Relaxed structures: monolayer ZrSe3 on Ag(100)

The learned potential PET-MAD placed the sheet on the contact. DFT then relaxed the sheet and the contact's outer planes.

The sheet on a slab of the contact (Ag60Se30Zr10), relaxed in r2SCAN+rVV10:
100
Lattice="-7.5221 5.4483 0 -3.7611 -10.8965 0 0 0 30.773" pbc="T T F"
Ag -2.821 -8.172 7.105
Ag -5.642 -7.264 7.105
Ag -8.462 -6.356 7.105
Ag -1.881 -5.448 7.105
Ag -4.701 -4.54 7.105
Ag -7.522 -3.632 7.105
Ag -0.94 -2.724 7.105
Ag -3.761 -1.816 7.105
Ag -6.582 -0.908 7.105
Ag 0 0 7.105
Ag -2.821 0.908 7.105
Ag -5.642 1.816 7.105
Ag -4.701 -9.08 9.062
Ag -3.761 -6.356 9.062
Ag -6.582 -5.448 9.062
Ag -9.403 -4.54 9.062
Ag -2.821 -3.632 9.062
Ag -5.642 -2.724 9.062
Ag -8.462 -1.816 9.062
Ag -1.881 -0.908 9.062
Ag -4.701 0 9.062
Ag -7.522 0.908 9.062
Ag -3.761 2.724 9.062
Ag -6.582 3.632 9.062
Ag -2.821 -8.172 11.058
Ag -5.642 -7.264 11.058
Ag -8.462 -6.356 11.058
Ag -1.881 -5.448 11.058
Ag -4.701 -4.54 11.058
Ag -7.522 -3.632 11.058
Ag -0.94 -2.724 11.058
Ag -3.761 -1.816 11.058
Ag -6.582 -0.908 11.058
Ag 0 0 11.058
Ag -2.821 0.908 11.058
Ag -5.642 1.816 11.058
Ag -4.701 -9.08 13.06
Ag -3.761 -6.356 13.06
Ag -6.582 -5.448 13.06
Ag -9.403 -4.54 13.06
Ag -2.821 -3.632 13.06
Ag -5.642 -2.724 13.06
Ag -8.462 -1.816 13.06
Ag -1.881 -0.908 13.06
Ag -4.701 0 13.06
Ag -7.522 0.908 13.06
Ag -3.761 2.724 13.06
Ag -6.582 3.632 13.06
Ag -2.818 -8.149 15.001
Ag -5.639 -7.277 14.998
Ag -4.698 -4.552 15.049
Ag -7.536 -3.649 15.027
Ag -9.389 0.022 15.018
Ag -2.835 0.899 14.989
Ag -5.645 1.804 15.016
Ag -8.448 2.753 15.035
Ag -3.761 -10.86 15.065
Ag -8.47 -6.377 15.075
Ag -3.774 -1.832 15.053
Ag -6.585 -0.919 15.054
Se -9.936 -4.77 17.515
Se -6.15 -4.753 17.501
Se -6.165 -2.035 17.54
Se -2.388 -2.04 17.503
Se -6.128 3.427 17.517
Se -6.146 -7.459 17.584
Se -2.39 -4.751 17.557
Se -9.932 -2.012 17.57
Se -6.136 0.689 17.553
Se -2.396 0.679 17.581
Zr -8.036 -6.108 19.067
Zr -4.273 -6.103 19.092
Zr -8.032 -0.664 19.073
Zr -4.276 -0.681 19.077
Zr -0.507 -0.679 19.067
Se -4.272 -8.843 20.111
Se -8.036 -3.394 20.095
Se -4.274 -3.389 20.097
Se -8.03 2.062 20.097
Se -4.273 2.059 20.108
Se -9.913 -6.115 21.063
Se -6.162 -6.112 21.071
Se -2.387 -6.114 21.073
Se -6.153 -0.665 21.069
Se -2.387 -0.669 21.064
Zr -6.153 -8.84 22.075
Zr -9.915 -3.393 22.073
Zr -6.156 -3.39 22.069
Zr -2.39 -3.387 22.069
Zr -6.151 2.062 22.072
Se -4.271 -10.018 23.7
Se -8.035 -7.66 23.702
Se -4.272 -7.661 23.699
Se -8.032 -4.57 23.694
Se -4.273 -4.568 23.688
Se -8.033 -2.212 23.694
Se -4.273 -2.21 23.69
Se -8.035 0.883 23.693
Se -4.274 0.879 23.698
Se -8.036 3.241 23.693

The sheet on a slab of the contact (Ag72Se30Zr10), relaxed in r2SCAN+rVV10:
112
Lattice="-7.5221 5.4483 0 -3.7611 -10.8965 0 0 0 32.8061" pbc="T T F"
Ag -4.701 -9.08 7.127
Ag -3.761 -6.356 7.127
Ag -6.582 -5.448 7.127
Ag -9.403 -4.54 7.127
Ag -2.821 -3.632 7.127
Ag -5.642 -2.724 7.127
Ag -8.462 -1.816 7.127
Ag -1.881 -0.908 7.127
Ag -4.701 0 7.127
Ag -7.522 0.908 7.127
Ag -3.761 2.724 7.127
Ag -6.582 3.632 7.127
Ag -2.821 -8.172 9.091
Ag -5.642 -7.264 9.091
Ag -8.462 -6.356 9.091
Ag -1.881 -5.448 9.091
Ag -4.701 -4.54 9.091
Ag -7.522 -3.632 9.091
Ag -0.94 -2.724 9.091
Ag -3.761 -1.816 9.091
Ag -6.582 -0.908 9.091
Ag 0 0 9.091
Ag -2.821 0.908 9.091
Ag -5.642 1.816 9.091
Ag -4.701 -9.08 11.088
Ag -3.761 -6.356 11.088
Ag -6.582 -5.448 11.088
Ag -9.403 -4.54 11.088
Ag -2.821 -3.632 11.088
Ag -5.642 -2.724 11.088
Ag -8.462 -1.816 11.088
Ag -1.881 -0.908 11.088
Ag -4.701 0 11.088
Ag -7.522 0.908 11.088
Ag -3.761 2.724 11.088
Ag -6.582 3.632 11.088
Ag -2.821 -8.172 13.072
Ag -5.642 -7.264 13.072
Ag -8.462 -6.356 13.072
Ag -1.881 -5.448 13.072
Ag -4.701 -4.54 13.072
Ag -7.522 -3.632 13.072
Ag -0.94 -2.724 13.072
Ag -3.761 -1.816 13.072
Ag -6.582 -0.908 13.072
Ag 0 0 13.072
Ag -2.821 0.908 13.072
Ag -5.642 1.816 13.072
Ag -4.701 -9.08 15.071
Ag -3.761 -6.356 15.071
Ag -6.582 -5.448 15.071
Ag -9.403 -4.54 15.071
Ag -2.821 -3.632 15.071
Ag -5.642 -2.724 15.071
Ag -8.462 -1.816 15.071
Ag -1.881 -0.908 15.071
Ag -4.701 0 15.071
Ag -7.522 0.908 15.071
Ag -3.761 2.724 15.071
Ag -6.582 3.632 15.071
Ag -2.816 -8.15 17.018
Ag -5.642 -7.277 17.016
Ag -7.531 -3.65 17.044
Ag -9.391 0.019 17.036
Ag -2.832 0.9 17.007
Ag -5.647 1.805 17.033
Ag -3.757 -10.861 17.08
Ag -8.474 -6.376 17.09
Ag -4.699 -4.553 17.064
Ag -0.931 -2.696 17.05
Ag -3.77 -1.831 17.068
Ag -6.581 -0.919 17.072
Se -9.937 -4.771 19.535
Se -6.152 -4.752 19.522
Se -2.387 -2.044 19.525
Se -6.129 3.425 19.537
Se -6.146 -7.461 19.603
Se -2.392 -4.749 19.576
Se -9.932 -2.016 19.59
Se -6.164 -2.04 19.559
Se -6.139 0.689 19.573
Se -2.397 0.678 19.601
Zr -8.036 -6.109 21.084
Zr -4.273 -6.104 21.108
Zr -8.032 -0.666 21.088
Zr -4.277 -0.683 21.092
Zr -0.508 -0.68 21.085
Se -4.272 -8.845 22.129
Se -8.037 -3.396 22.113
Se -4.275 -3.391 22.115
Se -8.031 2.06 22.115
Se -4.274 2.057 22.126
Se -9.913 -6.117 23.082
Se -6.162 -6.114 23.089
Se -2.387 -6.116 23.091
Se -6.154 -0.667 23.087
Se -2.389 -0.671 23.083
Zr -6.154 -8.842 24.091
Zr -9.916 -3.395 24.089
Zr -6.157 -3.393 24.085
Zr -2.391 -3.389 24.085
Zr -6.152 2.06 24.089
Se -4.271 -10.019 25.717
Se -8.036 -7.664 25.72
Se -4.273 -7.665 25.717
Se -8.032 -4.571 25.712
Se -4.273 -4.57 25.705
Se -8.034 -2.216 25.713
Se -4.274 -2.215 25.709
Se -8.035 0.881 25.71
Se -4.273 0.877 25.715
Se -8.037 3.237 25.712
